Relaxed point defects in InGaN2 (I-42d)

Each is one defect in a periodic cell, named by the atoms that it adds and removes. Nearby atoms may have rearranged, and its site needn't be the most stable one. Unless it was free, the lattice is the bulk crystal's, which may come from another functional.

N in place of one In atom (Ga16In15N33, charge -1, atomic moments summing to 0.7 μB), loosely relaxed in r2SCAN:
64
Lattice="-9.5415 0 0 0 -9.5415 0 -4.7707 -4.7707 9.3643" pbc="T T T"
In -9.532 -4.767 0.003
Ga -2.463 -2.393 0.031
Ga -7.075 -2.384 0.087
N -8.709 -0.394 0.368
N -8.149 -8.723 0.848
N -6.253 -6.041 1.14
N -1.347 -5.981 1.146
N -3.445 -8.296 1.168
N -3.482 -3.676 1.154
N -8.183 -3.551 1.169
N -6.021 -1.219 1.226
N -1.635 -1.28 1.265
In -9.554 -7.345 2.149
In -9.577 -2.214 2.178
Ga -2.452 -9.537 2.325
In -4.8 -7.126 2.32
Ga -7.217 -4.794 2.325
Ga -2.365 -4.787 2.324
Ga -7.078 -9.615 2.376
In -4.694 -2.414 2.4
N -8.42 -5.893 3.421
N -8.343 -10.551 3.505
N -10.744 -8.53 3.487
N -5.994 -8.464 3.519
N -3.594 -5.79 3.502
N -5.991 -3.785 3.496
N -10.712 -3.725 3.456
N -3.629 -10.494 3.599
Ga -9.566 -4.785 4.623
In -2.359 -2.364 4.627
Ga -9.532 -9.526 4.667
Ga -4.812 -9.473 4.742
In -7.186 -7.11 4.705
In -2.388 -7.148 4.652
Ga -4.775 -4.764 4.684
In -7.168 -2.398 4.674
N -10.561 -10.713 5.833
N -5.835 -10.694 5.849
N -8.514 -3.622 5.813
N -3.759 -3.532 5.811
N -8.54 -8.324 5.855
N -3.775 -8.229 5.94
N -10.614 -5.944 5.85
N -5.795 -5.93 5.888
Ga -9.503 -11.922 6.966
Ga -4.826 -11.932 7.028
In -11.945 -9.527 6.991
In -7.17 -9.509 7.04
Ga -9.57 -7.129 7.011
In -11.943 -4.687 7.004
In -7.109 -4.726 7.128
Ga -4.819 -7.037 7.152
N -10.67 -12.941 8.137
N -5.982 -12.879 8.18
N -13.128 -10.89 8.153
N -8.382 -10.87 8.173
N -10.778 -8.152 8.179
N -5.97 -8.146 8.239
N -8.377 -6.142 8.169
N -13.054 -5.795 8.528
Ga -11.945 -11.989 9.226
Ga -7.151 -11.931 9.319
In -9.514 -14.305 9.356
In -9.626 -9.587 9.351

Ga in place of one N atom (Ga17In16N31, charge +2), loosely relaxed in r2SCAN:
64
Lattice="-9.5415 0 0 0 -9.5415 0 -4.7707 -4.7707 9.3643" pbc="T T T"
In -0.086 -9.413 0.046
Ga -7.188 -2.366 0.007
In -4.785 -0.031 0.003
N -3.384 -8.394 1.132
N -1.512 -5.894 1.061
N -8.207 -3.584 1.144
N -6.179 -6.048 1.171
N -3.45 -3.568 1.166
N -6.131 -1.219 1.19
N -1.397 -1.225 1.161
Ga -7.359 -7.422 2.096
In -9.934 -7.329 2.112
Ga -2.43 -9.627 2.345
Ga -7.185 -4.684 2.321
Ga -2.413 -4.737 2.318
In -9.558 -2.378 2.314
In -4.586 -7.186 2.368
In -4.773 -2.416 2.369
Ga -6.995 -9.714 2.52
N -8.314 -6.014 3.329
N -8.351 -10.595 3.529
N -3.606 -10.599 3.543
N -3.562 -5.762 3.521
N -10.709 -3.79 3.468
N -5.987 -3.782 3.509
N -10.828 -8.582 3.551
N -5.856 -8.472 3.613
Ga -9.561 -4.859 4.609
Ga -9.553 -9.552 4.671
In -2.401 -7.153 4.7
Ga -4.789 -4.789 4.686
In -11.913 -2.433 4.663
In -7.158 -2.426 4.709
Ga -4.704 -9.548 4.773
In -7.136 -7.195 4.865
N -10.576 -10.759 5.821
N -5.814 -10.734 5.838
N -10.558 -5.993 5.834
N -8.543 -3.665 5.768
N -3.756 -3.593 5.826
N -8.56 -8.383 5.877
N -3.741 -8.292 5.911
N -5.786 -5.95 5.889
Ga -9.537 -11.972 6.919
Ga -4.797 -11.949 6.965
In -7.168 -9.57 7.029
In -11.891 -9.489 6.955
Ga -9.561 -7.167 7.035
In -11.967 -4.82 6.982
In -7.194 -4.788 7.023
Ga -4.784 -7.126 7.09
N -10.717 -13.016 8.116
N -6.034 -12.916 8.098
N -13.148 -10.856 8.098
N -8.433 -10.929 8.141
N -10.764 -8.167 8.218
N -5.994 -8.186 8.184
N -8.375 -6.147 8.189
N -13.163 -6.054 8.276
Ga -11.789 -11.763 8.981
Ga -7.223 -11.934 9.269
In -9.518 -9.512 9.322
In -4.801 -9.546 9.343
Ga -7.179 -7.167 9.345

Ga in place of one N atom (Ga17In16N31, charge +4), loosely relaxed in r2SCAN:
64
Lattice="-9.5415 0 0 0 -9.5415 0 -4.7707 -4.7707 9.3643" pbc="T T T"
In -4.565 -9.543 0.014
Ga -2.424 -7.097 0.001
In -4.755 -4.726 0.003
In -0.032 -4.738 0.004
Ga -7.17 -2.496 0.015
Ga -2.407 -2.421 0.005
Ga -7.367 -9.318 0.189
N -3.372 -8.31 1.212
N -6.133 -5.932 1.193
N -1.376 -5.94 1.159
N -8.199 -3.581 1.19
N -3.429 -3.563 1.19
N -1.443 -1.239 1.242
N -6.2 -1.079 1.15
In -4.775 -7.144 2.35
Ga -2.415 -9.538 2.399
In -9.627 -7.105 2.39
Ga -7.177 -4.753 2.359
Ga -2.401 -4.756 2.363
In -9.552 -2.395 2.362
In -4.74 -2.405 2.407
Ga -6.987 -9.744 2.745
N -3.624 -10.521 3.545
N -10.707 -8.545 3.512
N -8.35 -5.817 3.491
N -3.599 -5.78 3.506
N -10.752 -3.741 3.518
N -6.001 -3.725 3.513
N -8.38 -10.619 3.599
N -5.937 -8.467 3.587
In -2.394 -7.15 4.633
Ga -9.568 -4.778 4.65
In -2.392 -11.899 4.664
Ga -9.544 -9.538 4.74
In -7.178 -7.132 4.734
Ga -4.79 -4.759 4.66
Ga -4.756 -9.512 4.774
In -7.16 -2.438 4.786
N -10.551 -5.998 5.812
N -3.785 -3.536 5.817
N -10.599 -10.735 5.881
N -5.811 -10.712 5.879
N -8.53 -8.341 5.877
N -3.738 -8.264 5.883
N -5.789 -5.928 5.864
N -8.594 -3.606 5.875
In -11.943 -4.779 6.78
Ga -9.55 -11.906 7.01
Ga -4.783 -11.913 7.008
In -11.925 -9.471 6.979
In -7.167 -9.523 7.038
Ga -9.554 -7.151 7.023
Ga -4.793 -7.108 7.035
In -7.197 -4.779 6.975
N -6.051 -12.884 8.145
N -8.405 -10.896 8.202
N -13.154 -10.833 8.151
N -10.742 -8.157 8.206
N -5.954 -8.138 8.201
N -8.332 -6.156 8.183
N -10.841 -13.06 8.298
N -13.059 -5.971 8.314
Ga -11.821 -11.592 9.199
In -5.152 -4.775 9.338

Ga in place of one N atom (Ga17In16N31, charge -2), loosely relaxed in r2SCAN:
64
Lattice="-9.5415 0 0 0 -9.5415 0 -4.7707 -4.7707 9.3643" pbc="T T T"
In -4.811 -9.536 0.017
In -9.542 -4.809 0.005
Ga -8.122 -8.352 1.141
N -6.038 -5.817 1.14
N -3.426 -8.347 1.174
N -1.459 -5.903 1.151
N -8.201 -3.577 1.173
N -3.4 -3.586 1.168
N -6.06 -1.307 1.196
N -1.475 -1.257 1.199
In -4.817 -7.152 2.319
Ga -7.162 -4.754 2.338
Ga -2.421 -4.749 2.349
In -9.55 -2.355 2.339
Ga -2.411 -9.543 2.36
In -9.691 -7.063 2.434
In -4.719 -2.449 2.371
Ga -7.027 -9.726 2.508
N -3.572 -10.602 3.54
N -3.605 -5.788 3.51
N -5.946 -3.772 3.535
N -10.758 -3.735 3.512
N -8.332 -10.662 3.623
N -5.875 -8.555 3.59
N -10.838 -8.532 3.605
N -8.359 -5.693 3.567
In -7.183 -7.168 4.592
In -11.918 -11.939 4.724
Ga -4.71 -9.573 4.726
Ga -9.542 -9.533 4.664
In -2.429 -7.109 4.715
Ga -4.775 -4.797 4.71
Ga -9.57 -4.725 4.701
In -7.108 -2.449 4.738
N -10.544 -10.724 5.844
N -8.524 -8.328 5.83
N -3.75 -8.339 5.842
N -5.821 -6.002 5.84
N -8.514 -3.583 5.843
N -5.772 -10.745 5.867
N -10.592 -5.921 5.867
N -3.753 -3.595 5.877
Ga -9.471 -11.897 6.966
In -11.889 -9.473 6.961
In -7.142 -9.526 6.981
Ga -4.799 -7.206 6.996
Ga -9.549 -7.127 6.995
In -7.2 -4.811 6.987
Ga -4.764 -11.937 7.05
In -11.954 -4.749 7.12
N -10.619 -12.91 8.094
N -6.057 -12.945 8.112
N -13.093 -10.804 8.086
N -13.129 -6.241 8.128
N -8.327 -10.873 8.16
N -10.718 -8.151 8.168
N -5.982 -8.191 8.197
N -8.372 -6.139 8.197
Ga -11.76 -11.744 9.198
In -9.48 -9.475 9.308
In -4.931 -4.902 9.27
Ga -7.17 -11.928 9.352
Ga -11.936 -7.174 9.363
Ga -7.194 -7.184 9.358

Ga in place of one N atom (Ga17In16N31, charge +3, atomic moments summing to 0.7 μB), loosely relaxed in r2SCAN:
64
Lattice="-9.5415 0 0 0 -9.5415 0 -4.7707 -4.7707 9.3643" pbc="T T T"
In -0.036 -4.752 0.014
In -4.757 -4.721 0
Ga -7.16 -2.501 0.022
Ga -2.394 -2.412 0.01
In -4.547 -0.022 0.018
In -0.354 -9.408 0.089
Ga -7.295 -9.332 0.235
N -3.374 -8.309 1.215
N -6.136 -5.93 1.19
N -1.417 -5.911 1.154
N -8.204 -3.586 1.191
N -3.43 -3.559 1.184
N -6.12 -1.165 1.154
N -1.446 -1.225 1.24
In -9.623 -7.184 2.276
Ga -2.417 -9.537 2.417
In -4.778 -7.143 2.351
Ga -7.194 -4.767 2.365
Ga -2.41 -4.75 2.358
In -9.556 -2.385 2.355
In -4.741 -2.418 2.413
Ga -6.996 -9.707 2.671
N -10.732 -8.538 3.543
N -8.386 -5.849 3.462
N -3.606 -5.773 3.51
N -10.755 -3.738 3.514
N -6.01 -3.741 3.522
N -8.368 -10.598 3.578
N -3.627 -10.528 3.56
N -5.936 -8.471 3.587
In -2.396 -7.144 4.636
Ga -9.57 -4.795 4.633
In -2.391 -11.904 4.668
Ga -9.547 -9.532 4.73
In -7.191 -7.132 4.717
Ga -4.799 -4.765 4.669
In -7.162 -11.963 4.768
Ga -4.76 -9.503 4.777
N -10.56 -5.989 5.822
N -8.587 -3.611 5.85
N -3.788 -3.54 5.822
N -10.591 -10.741 5.876
N -5.813 -10.706 5.88
N -8.53 -8.343 5.878
N -3.744 -8.254 5.899
N -5.792 -5.941 5.866
In -11.95 -4.778 6.809
Ga -9.543 -11.919 6.997
Ga -4.792 -11.913 7.009
In -11.927 -9.48 6.97
In -7.167 -9.517 7.044
Ga -9.556 -7.151 7.019
In -7.188 -4.775 6.973
Ga -4.791 -7.091 7.065
N -6.073 -12.875 8.126
N -8.415 -10.893 8.192
N -13.147 -10.843 8.152
N -10.748 -8.165 8.192
N -5.949 -8.141 8.21
N -8.32 -6.164 8.17
N -10.81 -13.058 8.278
N -13.07 -5.941 8.363
Ga -11.821 -11.619 9.208
Ga -7.203 -11.857 9.363

Ga in place of one N atom (Ga17In16N31, charge -1, atomic moments summing to 0.7 μB), loosely relaxed in r2SCAN:
64
Lattice="-9.5415 0 0 0 -9.5415 0 -4.7707 -4.7707 9.3643" pbc="T T T"
In -4.805 -9.544 0.019
In -9.537 -4.805 0.001
Ga -7.163 -2.389 0.019
N -6.073 -5.875 1.121
N -1.457 -5.905 1.143
N -3.42 -8.351 1.172
Ga -8.069 -8.334 1.164
N -8.198 -3.581 1.172
N -3.405 -3.58 1.167
N -6.068 -1.287 1.214
N -1.442 -1.239 1.202
In -4.804 -7.155 2.32
Ga -7.169 -4.776 2.323
Ga -2.418 -4.747 2.345
In -9.54 -2.368 2.347
Ga -2.424 -9.552 2.37
In -9.759 -7.107 2.432
In -4.728 -2.451 2.378
Ga -6.995 -9.712 2.555
N -3.582 -10.602 3.548
N -8.375 -5.757 3.519
N -3.602 -5.787 3.504
N -5.957 -3.793 3.52
N -10.754 -3.741 3.507
N -8.331 -10.655 3.616
N -10.848 -8.551 3.618
N -5.857 -8.532 3.614
In -7.174 -7.165 4.622
In -11.915 -11.941 4.718
Ga -4.702 -9.557 4.747
Ga -9.538 -9.54 4.676
In -2.436 -7.111 4.716
Ga -4.776 -4.797 4.704
Ga -9.564 -4.749 4.678
In -7.1 -2.45 4.725
N -10.546 -10.729 5.847
N -8.524 -8.33 5.838
N -8.505 -3.596 5.813
N -5.777 -10.738 5.861
N -3.747 -8.318 5.877
N -5.814 -5.989 5.855
N -10.583 -5.937 5.856
N -3.756 -3.595 5.87
Ga -9.46 -11.908 6.945
Ga -4.765 -11.926 7.031
In -11.879 -9.468 6.965
In -7.14 -9.523 6.99
Ga -4.795 -7.179 7.028
Ga -9.547 -7.132 7.003
In -7.209 -4.805 6.984
In -11.941 -4.759 7.081
N -10.602 -12.94 8.066
N -6.063 -12.92 8.105
N -13.095 -10.807 8.079
N -8.342 -10.87 8.155
N -5.975 -8.185 8.206
N -10.728 -8.139 8.183
N -13.14 -6.167 8.191
N -8.365 -6.138 8.201
Ga -11.749 -11.775 9.112
Ga -7.19 -11.914 9.347
In -9.498 -9.483 9.318
In -4.983 -4.836 9.26
Ga -7.186 -7.18 9.36

In in place of one N atom (Ga16In17N31, charge +2, atomic moments summing to 1.4 μB), loosely relaxed in r2SCAN:
64
Lattice="-9.5415 0 0 0 -9.5415 0 -4.7707 -4.7707 9.3643" pbc="T T T"
Ga -7.166 -2.414 0.017
In -4.777 -0.021 0.013
N -6.242 -6.091 1.124
N -1.468 -5.892 1.13
N -3.404 -8.372 1.162
N -8.198 -3.602 1.164
N -3.424 -3.57 1.157
N -6.088 -1.276 1.197
N -1.368 -1.2 1.185
In -7.854 -7.957 1.374
In -4.739 -7.194 2.337
Ga -7.206 -4.774 2.337
Ga -2.439 -4.725 2.343
In -9.555 -2.414 2.345
Ga -2.408 -9.566 2.358
In -4.724 -2.446 2.38
Ga -6.933 -9.876 2.629
In -9.901 -6.947 2.576
N -3.582 -10.59 3.535
N -3.612 -5.789 3.487
N -10.757 -3.761 3.52
N -5.963 -3.808 3.482
N -8.358 -10.665 3.588
N -10.827 -8.55 3.595
N -5.901 -8.534 3.582
N -8.369 -5.754 3.561
In -11.923 -11.938 4.708
Ga -4.723 -9.572 4.741
Ga -9.53 -9.539 4.686
In -7.172 -7.162 4.693
In -2.47 -7.117 4.727
Ga -4.792 -4.799 4.689
Ga -9.571 -4.744 4.726
In -7.117 -2.486 4.718
N -5.808 -10.752 5.84
N -10.554 -10.734 5.85
N -8.495 -3.609 5.848
N -3.763 -3.601 5.847
N -8.527 -8.35 5.853
N -3.79 -8.306 5.862
N -10.58 -5.979 5.854
N -5.808 -5.974 5.865
Ga -9.447 -11.911 6.933
In -11.882 -9.409 6.903
Ga -4.787 -11.942 6.982
In -7.151 -9.54 7.006
Ga -9.534 -7.153 7.023
Ga -4.809 -7.161 7.045
In -11.955 -4.803 7.013
In -7.176 -4.801 7.027
N -10.629 -12.994 8.048
N -13.137 -10.783 8.021
N -5.994 -12.925 8.167
N -8.36 -10.899 8.182
N -10.731 -8.173 8.207
N -5.981 -8.186 8.201
N -13.121 -6.154 8.212
N -8.359 -6.14 8.205
Ga -11.662 -11.629 8.767
In -9.512 -9.518 9.34
In -4.868 -4.812 9.277
Ga -7.183 -11.929 9.351
In -4.781 -9.555 9.353
Ga -7.164 -7.164 9.355

In in place of one N atom (Ga16In17N31, charge +4), loosely relaxed in r2SCAN:
64
Lattice="-9.5415 0 0 0 -9.5415 0 -4.7707 -4.7707 9.3643" pbc="T T T"
Ga -7.153 -2.46 0.021
In -4.61 -0.018 0.009
In -7.561 -9.095 0.452
N -1.346 -5.975 1.139
N -3.359 -8.339 1.184
N -6.091 -5.914 1.179
N -8.176 -3.587 1.178
N -3.412 -3.598 1.191
N -1.455 -1.291 1.244
N -6.157 -1.123 1.204
In -9.564 -7.171 2.322
In -4.744 -7.155 2.327
Ga -2.369 -4.792 2.343
Ga -2.398 -9.552 2.386
Ga -7.156 -4.757 2.352
In -9.529 -2.41 2.354
In -4.701 -2.441 2.419
Ga -6.87 -9.855 2.861
N -3.589 -10.543 3.547
N -10.685 -8.555 3.49
N -8.338 -5.836 3.463
N -3.578 -5.795 3.49
N -10.737 -3.76 3.493
N -5.973 -3.753 3.523
N -8.357 -10.651 3.614
N -5.886 -8.476 3.594
In -2.357 -7.149 4.608
Ga -9.566 -4.806 4.619
Ga -9.529 -9.544 4.722
In -7.163 -7.147 4.704
Ga -4.756 -4.785 4.667
In -11.904 -2.387 4.665
Ga -4.703 -9.523 4.775
In -7.138 -2.482 4.798
N -10.543 -5.998 5.815
N -8.611 -3.613 5.841
N -3.747 -3.567 5.822
N -10.585 -10.731 5.866
N -5.785 -10.725 5.856
N -8.511 -8.35 5.859
N -3.713 -8.255 5.858
N -5.786 -5.946 5.856
In -11.897 -9.438 6.943
In -11.917 -4.794 6.852
In -7.247 -4.807 6.912
Ga -9.536 -11.906 6.992
Ga -4.755 -11.931 6.984
In -7.145 -9.537 7.013
Ga -9.537 -7.163 7.005
Ga -4.781 -7.136 7.015
N -6.073 -12.891 8.08
N -13.137 -10.811 8.107
N -8.383 -10.895 8.18
N -5.951 -8.157 8.189
N -10.731 -8.143 8.201
N -8.331 -6.165 8.185
N -10.795 -13.004 8.267
N -13.098 -6.006 8.3
Ga -11.71 -11.466 9.087
In -5.334 -4.942 9.152
Ga -7.184 -11.884 9.346
In -9.493 -9.481 9.34
In -4.784 -9.515 9.361
Ga -7.195 -7.238 9.361

In in place of one N atom (Ga16In17N31, charge -2), loosely relaxed in r2SCAN:
64
Lattice="-9.5415 0 0 0 -9.5415 0 -4.7707 -4.7707 9.3643" pbc="T T T"
In -4.805 -9.531 0.019
In -9.537 -4.815 0.009
In -8.164 -8.357 1.129
N -1.469 -5.897 1.147
N -6.017 -5.789 1.14
N -3.421 -8.346 1.176
N -8.205 -3.575 1.173
N -3.399 -3.593 1.167
N -6.054 -1.314 1.196
N -1.503 -1.274 1.212
In -4.811 -7.148 2.311
Ga -7.164 -4.747 2.336
In -9.549 -2.348 2.335
Ga -2.415 -9.539 2.368
Ga -2.427 -4.745 2.352
In -4.707 -2.464 2.373
In -9.751 -7.013 2.503
Ga -6.953 -9.79 2.574
N -3.572 -10.608 3.54
N -3.608 -5.787 3.51
N -5.943 -3.778 3.535
N -10.758 -3.731 3.506
N -8.33 -10.662 3.631
N -5.859 -8.55 3.6
N -10.862 -8.532 3.633
N -8.359 -5.673 3.577
In -7.193 -7.168 4.583
In -11.916 -11.94 4.728
Ga -4.7 -9.584 4.734
Ga -9.541 -9.522 4.668
In -2.451 -7.097 4.741
Ga -4.777 -4.801 4.714
Ga -9.578 -4.71 4.707
In -7.096 -2.461 4.747
N -10.538 -10.72 5.84
N -8.525 -8.32 5.833
N -3.758 -8.347 5.845
N -5.826 -6.012 5.835
N -8.512 -3.579 5.835
N -5.764 -10.75 5.872
N -10.598 -5.909 5.871
N -3.752 -3.6 5.877
Ga -9.447 -11.882 6.95
In -11.885 -9.466 6.952
In -7.137 -9.525 6.973
Ga -4.813 -7.225 6.987
Ga -9.554 -7.118 6.992
In -7.216 -4.821 6.967
Ga -4.758 -11.946 7.053
In -11.961 -4.743 7.134
N -6.068 -12.952 8.098
N -10.587 -12.909 8.069
N -13.083 -10.811 8.089
N -13.129 -6.266 8.108
N -8.315 -10.87 8.159
N -5.984 -8.198 8.205
N -10.721 -8.142 8.165
N -8.376 -6.139 8.2
Ga -11.668 -11.689 9.148
In -4.999 -4.979 9.21
In -9.465 -9.458 9.29
Ga -7.166 -11.933 9.351
Ga -11.942 -7.177 9.363
Ga -7.207 -7.195 9.357

In in place of one N atom (Ga16In17N31, charge +3, atomic moments summing to 0.7 μB), loosely relaxed in r2SCAN:
64
Lattice="-9.5415 0 0 0 -9.5415 0 -4.7707 -4.7707 9.3643" pbc="T T T"
Ga -7.176 -2.413 0.034
In -4.76 -0.037 0.051
N -6.222 -6.063 1.117
N -1.442 -5.912 1.115
N -3.393 -8.371 1.173
In -7.582 -8.035 1.221
N -8.206 -3.603 1.171
N -3.404 -3.573 1.173
N -6.087 -1.294 1.219
N -1.384 -1.216 1.206
In -4.714 -7.184 2.346
Ga -7.213 -4.78 2.332
Ga -2.41 -4.746 2.341
Ga -2.412 -9.578 2.372
In -9.817 -7.056 2.426
In -4.719 -2.469 2.408
In -9.557 -2.42 2.354
Ga -6.919 -9.928 2.682
N -3.588 -10.583 3.55
N -8.382 -5.847 3.488
N -3.608 -5.777 3.484
N -10.75 -3.772 3.519
N -5.989 -3.816 3.499
N -8.368 -10.668 3.607
N -10.773 -8.556 3.557
N -5.933 -8.522 3.569
Ga -9.531 -9.551 4.714
Ga -4.738 -9.558 4.739
In -7.179 -7.166 4.717
In -2.421 -7.104 4.673
Ga -9.58 -4.797 4.688
Ga -4.794 -4.8 4.691
In -11.923 -2.408 4.705
In -7.144 -2.509 4.752
N -5.819 -10.749 5.835
N -3.796 -8.252 5.82
N -3.767 -3.597 5.846
N -10.578 -10.744 5.882
N -8.54 -8.35 5.871
N -10.587 -5.976 5.867
N -5.821 -5.963 5.865
N -8.55 -3.648 5.862
In -11.908 -9.349 6.857
Ga -9.48 -11.939 6.964
Ga -4.788 -11.938 6.973
In -7.158 -9.545 7.008
Ga -9.546 -7.147 7.034
Ga -4.813 -7.134 7.045
In -11.97 -4.798 7.012
In -7.186 -4.805 7.036
N -13.167 -10.745 8.011
N -10.754 -12.978 8.196
N -5.99 -12.924 8.166
N -8.376 -10.914 8.184
N -10.749 -8.172 8.212
N -5.993 -8.169 8.188
N -8.37 -6.138 8.219
N -13.135 -6.115 8.253
Ga -11.594 -11.381 8.701
Ga -7.187 -11.931 9.345
In -9.474 -9.479 9.337
In -4.799 -9.52 9.346
In -4.927 -4.812 9.315
Ga -7.167 -7.164 9.362

In in place of one N atom (Ga16In17N31, charge +1, atomic moments summing to 2.1 μB), relaxed in r2SCAN:
64
Lattice="-9.5415 0 0 0 -9.5415 0 -4.7707 -4.7707 9.3643" pbc="T T T"
In -4.774 -9.542 0.015
Ga -7.164 -2.406 0.007
N -6.064 -5.869 1.141
N -1.448 -5.899 1.131
In -8.128 -8.361 1.166
N -3.407 -8.351 1.171
N -8.195 -3.579 1.169
N -3.41 -3.578 1.17
N -6.074 -1.274 1.199
N -1.45 -1.257 1.209
In -4.775 -7.156 2.32
Ga -7.163 -4.75 2.332
Ga -2.427 -4.739 2.346
In -9.544 -2.385 2.346
Ga -2.411 -9.545 2.362
In -4.711 -2.452 2.384
In -9.812 -6.949 2.543
Ga -6.903 -9.862 2.659
N -3.573 -10.586 3.536
N -3.6 -5.788 3.502
N -8.35 -5.727 3.549
N -5.954 -3.776 3.523
N -10.753 -3.747 3.508
N -8.339 -10.666 3.622
N -10.808 -8.532 3.586
N -5.879 -8.534 3.586
In -7.171 -7.163 4.645
In -11.916 -11.936 4.709
Ga -4.707 -9.574 4.738
Ga -9.533 -9.532 4.689
In -2.447 -7.114 4.722
Ga -4.773 -4.793 4.699
Ga -9.574 -4.732 4.702
In -7.111 -2.478 4.762
N -10.552 -10.725 5.847
N -8.521 -8.331 5.841
N -5.811 -5.984 5.848
N -8.537 -3.591 5.849
N -5.78 -10.745 5.861
N -3.757 -8.332 5.85
N -10.582 -5.945 5.853
N -3.75 -3.592 5.861
In -11.884 -9.452 6.944
Ga -9.481 -11.894 6.97
Ga -4.762 -11.94 7.018
In -7.144 -9.531 6.991
Ga -4.801 -7.197 6.997
Ga -9.548 -7.136 7.003
In -7.222 -4.813 6.971
In -11.942 -4.764 7.053
N -10.65 -12.935 8.115
N -6.042 -12.94 8.116
N -13.106 -10.805 8.086
N -8.338 -10.881 8.167
N -5.982 -8.178 8.194
N -10.728 -8.149 8.182
N -13.119 -6.2 8.151
N -8.369 -6.139 8.201
Ga -11.678 -11.617 9.061
In -5.048 -4.986 9.154
Ga -7.178 -11.926 9.345
In -9.478 -9.473 9.312
In -4.775 -9.544 9.355
Ga -7.199 -7.192 9.358

In in place of one N atom (Ga16In17N31, charge -1, atomic moments summing to 0.7 μB), loosely relaxed in r2SCAN:
64
Lattice="-9.5415 0 0 0 -9.5415 0 -4.7707 -4.7707 9.3643" pbc="T T T"
In -4.792 -9.55 0.024
In -0.006 -4.811 0.012
Ga -7.158 -2.417 0.006
N -6.07 -5.874 1.137
N -3.413 -8.356 1.173
In -8.182 -8.308 1.159
N -1.484 -5.884 1.15
N -8.197 -3.589 1.173
N -3.408 -3.572 1.17
N -6.057 -1.311 1.201
N -1.438 -1.246 1.188
In -4.788 -7.166 2.326
Ga -7.171 -4.759 2.346
In -9.544 -2.373 2.342
Ga -2.392 -9.538 2.361
Ga -2.437 -4.733 2.354
In -4.712 -2.448 2.385
In -9.762 -6.951 2.537
Ga -6.964 -9.784 2.571
N -3.557 -10.598 3.534
N -3.609 -5.785 3.51
N -5.943 -3.781 3.527
N -10.762 -3.736 3.514
N -8.337 -10.666 3.619
N -5.864 -8.551 3.597
N -10.838 -8.525 3.618
N -8.349 -5.663 3.611
In -7.184 -7.171 4.604
In -11.916 -11.934 4.728
Ga -4.701 -9.583 4.726
Ga -9.537 -9.528 4.672
In -2.448 -7.104 4.732
Ga -4.779 -4.8 4.713
Ga -9.58 -4.704 4.727
In -7.107 -2.463 4.737
N -10.542 -10.722 5.85
N -8.521 -8.331 5.837
N -3.759 -8.347 5.839
N -5.819 -6.004 5.847
N -5.774 -10.749 5.858
N -10.59 -5.928 5.872
N -8.521 -3.565 5.852
N -3.751 -3.6 5.874
In -11.88 -9.446 6.942
Ga -9.459 -11.882 6.968
Ga -4.769 -11.942 7.031
In -7.144 -9.536 6.983
Ga -4.811 -7.232 6.986
Ga -9.546 -7.134 7.001
In -7.223 -4.813 6.965
In -11.955 -4.762 7.106
N -10.611 -12.928 8.09
N -6.065 -12.941 8.1
N -13.102 -10.793 8.065
N -13.114 -6.273 8.111
N -8.33 -10.874 8.176
N -10.711 -8.159 8.182
N -5.984 -8.2 8.201
N -8.367 -6.141 8.198
Ga -11.694 -11.664 9.053
In -4.976 -4.972 9.133
In -9.477 -9.48 9.326
Ga -7.169 -11.931 9.357
Ga -7.192 -7.188 9.356
